Relaxed structures: Fd-3m C(111) on R-3 Te4O9(0001)

13 cells of C(111) on 1 of Te4O9(0001), with [3-41] along [11-20]; the film is strained by +2.5% and +2.5% in the plane and −0.2% along its normal. The learned potential PET-MAD placed the film on the substrate, for up to three pairs of terminations. DFT then relaxed up to 6 Å on each side of the interface, with the rest of the substrate held and the rest of the film rigid, and the same atoms of each slab alone.

The strained slab of Fd-3m C(111) alone (C182H13), relaxed in r2SCAN+rVV10:
195
Lattice="9.2981 0 0 -4.649 8.0524 0 0 0 28" pbc="T T F"
C 0.004 -0.001 7.192
C 6.799 0.62 7.192
C 4.295 1.24 7.189
C 1.791 1.858 7.191
C -0.711 2.479 7.188
C 6.083 3.096 7.19
C 3.579 3.718 7.19
C 1.076 4.336 7.189
C -1.427 4.955 7.192
C 5.368 5.576 7.195
C 2.866 6.193 7.191
C 0.362 6.814 7.19
C -2.141 7.434 7.19
C 5.368 0.207 7.46
C 2.865 0.827 7.46
C 0.36 1.445 7.459
C 7.158 2.065 7.459
C 4.652 2.686 7.461
C 2.149 3.304 7.462
C -0.354 3.923 7.459
C 6.44 4.542 7.461
C 3.938 5.161 7.459
C 1.434 5.78 7.462
C -1.069 6.401 7.459
C -3.571 7.022 7.462
C 3.223 7.638 7.46
C 5.373 0.202 9.134
C 2.868 0.815 9.132
C 0.367 1.44 9.132
C 7.163 2.053 9.132
C 4.653 2.676 9.136
C 2.154 3.297 9.136
C -0.356 3.914 9.131
C 6.444 4.536 9.134
C 3.944 5.153 9.131
C 1.438 5.768 9.136
C -1.062 6.395 9.133
C -3.573 7.012 9.136
C 3.224 7.63 9.132
C 1.437 0.404 9.62
C 8.238 1.021 9.619
C 5.732 1.647 9.62
C 3.224 2.26 9.619
C 0.722 2.886 9.619
C -1.784 3.5 9.62
C 5.015 4.12 9.62
C 2.516 4.74 9.621
C 0.006 5.357 9.62
C -2.493 5.982 9.617
C 4.296 6.598 9.621
C 1.794 7.215 9.618
C -0.706 7.839 9.621
C 1.439 0.4 11.17
C 8.233 1.02 11.17
C 5.73 1.639 11.17
C 3.227 2.259 11.17
C 0.723 2.878 11.17
C -1.78 3.497 11.17
C 5.015 4.117 11.17
C 2.511 4.736 11.17
C 0.008 5.356 11.17
C -2.495 5.975 11.17
C 4.3 6.594 11.17
C 1.796 7.214 11.17
C -0.707 7.833 11.17
C 6.803 0.607 11.683
C 4.3 1.226 11.683
C 1.796 1.846 11.683
C -0.707 2.465 11.683
C 6.088 3.084 11.683
C 3.584 3.704 11.683
C 1.081 4.323 11.683
C -1.422 4.943 11.683
C 5.372 5.562 11.683
C 2.869 6.181 11.683
C 0.366 6.801 11.683
C -2.138 7.42 11.683
C -4.641 8.04 11.683
C 6.803 0.607 13.22
C 4.3 1.226 13.22
C 1.796 1.846 13.22
C -0.707 2.465 13.22
C 6.088 3.084 13.22
C 3.584 3.704 13.22
C 1.081 4.323 13.22
C -1.422 4.943 13.22
C 5.372 5.562 13.22
C 2.869 6.181 13.22
C 0.366 6.801 13.22
C -2.138 7.42 13.22
C -4.641 8.04 13.22
C 5.372 0.194 13.733
C 2.869 0.813 13.733
C 0.366 1.433 13.733
C 7.16 2.052 13.733
C 4.657 2.671 13.733
C 2.154 3.291 13.733
C -0.35 3.91 13.733
C 6.445 4.53 13.733
C 3.942 5.149 13.733
C 1.439 5.769 13.733
C -1.065 6.388 13.733
C -3.568 7.007 13.733
C 3.227 7.627 13.733
C 5.372 0.194 15.27
C 2.869 0.813 15.27
C 0.366 1.433 15.27
C 7.16 2.052 15.27
C 4.657 2.671 15.27
C 2.154 3.291 15.27
C -0.35 3.91 15.27
C 6.445 4.53 15.27
C 3.942 5.149 15.27
C 1.439 5.769 15.27
C -1.065 6.388 15.27
C -3.568 7.007 15.27
C 3.227 7.627 15.27
C 1.439 0.4 15.783
C 8.233 1.02 15.783
C 5.73 1.639 15.783
C 3.227 2.259 15.783
C 0.723 2.878 15.783
C -1.78 3.497 15.783
C 5.015 4.117 15.783
C 2.511 4.736 15.783
C 0.008 5.356 15.783
C -2.495 5.975 15.783
C 4.3 6.594 15.783
C 1.796 7.214 15.783
C -0.707 7.833 15.783
C 1.438 0.4 17.317
C 8.233 1.02 17.317
C 5.73 1.639 17.317
C 3.226 2.259 17.317
C 0.723 2.878 17.317
C -1.78 3.497 17.317
C 5.014 4.117 17.317
C 2.511 4.736 17.317
C 0.008 5.356 17.317
C -2.495 5.975 17.317
C 4.299 6.595 17.317
C 1.796 7.214 17.317
C -0.707 7.833 17.317
C 6.803 0.607 17.827
C 4.299 1.226 17.827
C 1.796 1.845 17.827
C -0.707 2.465 17.827
C 6.087 3.084 17.827
C 3.584 3.704 17.827
C 1.081 4.323 17.827
C -1.423 4.942 17.827
C 5.372 5.562 17.827
C 2.869 6.181 17.827
C 0.366 6.801 17.827
C -2.138 7.42 17.827
C -4.641 8.04 17.827
C 6.803 0.607 19.366
C 4.299 1.226 19.366
C 1.796 1.846 19.366
C -0.707 2.465 19.366
C 6.088 3.085 19.366
C 3.584 3.704 19.366
C 1.081 4.323 19.366
C -1.423 4.943 19.366
C 5.372 5.562 19.366
C 2.869 6.182 19.366
C 0.366 6.801 19.366
C -2.138 7.42 19.366
C -4.641 8.04 19.366
C 5.372 0.194 19.848
C 2.869 0.813 19.848
C 0.366 1.433 19.848
C 7.16 2.052 19.848
C 4.657 2.671 19.848
C 2.154 3.291 19.848
C -0.35 3.91 19.848
C 6.445 4.53 19.848
C 3.942 5.149 19.848
C 1.438 5.769 19.848
C -1.065 6.388 19.848
C -3.568 7.007 19.848
C 3.227 7.627 19.848
H 5.373 0.195 20.947
H 2.87 0.814 20.947
H 0.366 1.433 20.947
H 7.161 2.053 20.947
H 4.658 2.672 20.947
H 2.154 3.292 20.947
H -0.349 3.911 20.947
H 6.446 4.53 20.947
H 3.942 5.15 20.947
H 1.439 5.769 20.947
H -1.064 6.389 20.947
H -3.568 7.008 20.947
H 3.227 7.628 20.947
